Relaxed crystal structures

Li3AlAs2 (Ibam), relaxed in r2SCAN:
{"group": "Ibam", "cell": {"a": 5.619, "b": 12.881, "c": 5.908}, "sites": [["Li", "4a", 0, 0, 0.25], ["Li", "8j", 0.244, 0.1812, 0], ["Al", "4b", 0.5, 0, 0.25], ["As", "8j", 0.2325, 0.3831, 0]]}

LiAlC (Pnma), relaxed in r2SCAN:
{"group": "Pnma", "cell": {"a": 6.922, "b": 3.457, "c": 5.012}, "sites": [["C", "4c", 0.1335, 0.25, 0.3039], ["Al", "4c", 0.3579, 0.25, 0.0399], ["Li", "4c", 0.4006, 0.25, 0.5459]]}

LiBe2AlC2 (R3m), relaxed in r2SCAN:
{"group": "R3m", "cell": {"a": 3.276, "c": 16.017}, "sites": [["C", "3a", 0, 0, 0], ["C", "3a", 0, 0, 0.5104], ["Al", "3a", 0, 0, 0.1252], ["Li", "3a", 0, 0, 0.3662], ["Be", "3a", 0, 0, 0.6331], ["Be", "3a", 0, 0, 0.8931]]}

LiAlC (R-3m), relaxed in r2SCAN:
{"group": "R-3m", "cell": {"a": 3.453, "c": 17.928}, "sites": [["C", "6c", 0, 0, 0.2607], ["Al", "6c", 0, 0, 0.3806], ["Li", "6c", 0, 0, 0.1329]]}

LiAlC (P63mc), relaxed in r2SCAN:
{"group": "P6_3mc", "cell": {"a": 3.43, "c": 5.779}, "sites": [["C", "2b", "1/3", "2/3", 0], ["Al", "2b", "1/3", "2/3", 0.3771], ["Li", "2a", 0, 0, 0.1212]]}
